Relaxed structures from a DFT study of the aqueous cleavage of the Si-N bond of Si(OH)3-N(SiH3)2 (a cluster model of silicon nitride) by water; 3 further explicit waters

They can include metastable forms and fragments. Learned potentials proposed many of the starting structures.

The reactants' complex (17 H, 1 N, 7 O and 3 Si atoms, singlet), relaxed in B3LYP-D4 in a continuum of water:
28
pbc="F F F"
O -2.943 0.431 0.648
Si -1.396 0.038 0.253
O -0.563 1.386 0.667
O -0.913 -1.285 1.081
N -1.224 -0.344 -1.418
Si -0.554 -1.886 -1.894
Si -1.663 0.798 -2.663
O 2.877 -0.6 0.291
O 1.743 1.718 -0.578
O 1.328 -0.954 2.546
O 0.478 1.52 3.242
H -3.632 -0.236 0.514
H 0.294 1.552 0.172
H -0.097 -1.238 1.644
H -0.511 -1.882 -3.379
H -1.394 -3.023 -1.449
H 0.824 -2.083 -1.385
H -2.692 0.231 -3.571
H -2.202 2.016 -2.014
H -0.482 1.167 -3.484
H 2.371 -0.78 1.119
H 2.621 -1.314 -0.313
H 1.645 1.686 -1.541
H 1.554 -1.542 3.282
H 1.128 -0.066 2.943
H 2.201 0.872 -0.331
H 1.144 2.224 3.265
H 0.056 1.595 2.354

The products' complex (17 H, 1 N, 7 O and 3 Si atoms, singlet), relaxed in B3LYP-D4 in a continuum of water:
28
pbc="F F F"
O 0.538 -0.774 -0.937
Si -0.916 -0.949 -1.696
O -1.346 -2.512 -1.939
O -2.07 -0.232 -0.786
N 0.272 -0.68 1.892
Si 1.853 -0.297 2.521
Si -0.688 -2.065 2.346
O 0.058 2.193 -3.425
O 1.139 1.979 -0.901
O -0.77 -0.368 -3.206
O -1.092 1.796 0.731
H 0.524 -0.842 0.053
H -1.59 -3.041 -1.165
H -1.799 0.544 -0.232
H 2.457 0.757 1.672
H 2.676 -1.528 2.472
H 1.82 0.193 3.925
H 0.224 -3.048 2.979
H -1.765 -1.697 3.299
H -1.316 -2.681 1.152
H -0.29 0.163 1.7
H 0.548 2.267 -2.573
H 0.729 2.313 -4.115
H 1.173 0.997 -0.913
H 2.013 2.273 -0.605
H -0.467 0.571 -3.331
H -1.616 2.6 0.865
H -0.297 2.07 0.218

An intermediate (17 H, 1 N, 7 O and 3 Si atoms, singlet), relaxed in B3LYP-D4 in a continuum of water:
28
pbc="F F F"
O 1.335 -0.047 -0.917
Si 0.421 -0.017 0.545
O 1.879 0.075 1.521
O -0.143 1.509 1.083
N -0.009 -1.528 1.348
Si -1.136 -2.585 0.555
Si 0.704 -1.936 2.878
O -1.379 0.142 -3.103
O -1.022 -0.109 -0.499
O -0.291 3.31 -0.975
O 0.648 1.636 -2.689
H 2.287 -0.097 -0.748
H 2.348 0.92 1.525
H 0.363 1.879 1.821
H -2.557 -2.157 0.629
H -0.789 -2.862 -0.861
H -1.071 -3.899 1.256
H 0.636 -0.828 3.863
H -0.098 -3.05 3.459
H 2.102 -2.435 2.809
H -2.233 0.575 -3.257
H -0.187 1.144 -3.03
H -1.812 0.237 -0.061
H -1.33 -0.023 -2.114
H -0.262 2.729 -0.17
H 0.275 4.07 -0.77
H 1.025 0.952 -2.006
H 0.296 2.394 -2.092

An intermediate (17 H, 1 N, 7 O and 3 Si atoms, singlet), relaxed in B3LYP-D4 in a continuum of water:
28
pbc="F F F"
O 1.857 -0.267 -2.645
Si 1.12 0.052 -1.125
O 2.242 1.22 -0.728
O -0.394 0.49 -1.705
N 0.352 0.497 0.74
Si 0.189 2.264 1.017
Si 1.222 -0.363 2.062
O -2.322 -0.74 1.204
O -1.155 -2.901 -0.12
O 1.229 -1.511 -0.506
O -2.991 0.939 -0.925
H 1.444 -0.952 -3.189
H 2.891 1.393 -1.425
H -0.436 0.525 -2.672
H 1.431 2.755 1.648
H -0.943 2.449 1.956
H -0.096 2.97 -0.245
H 2.666 -0.4 1.774
H 0.641 -1.704 2.249
H 1.004 0.43 3.299
H -0.608 0.097 0.765
H -2.707 -0.178 0.496
H -2.014 -1.554 0.746
H -0.986 -3.651 0.469
H -0.28 -2.465 -0.236
H 1.78 -2.11 -1.031
H -3.083 1.867 -0.661
H -2.052 0.846 -1.212
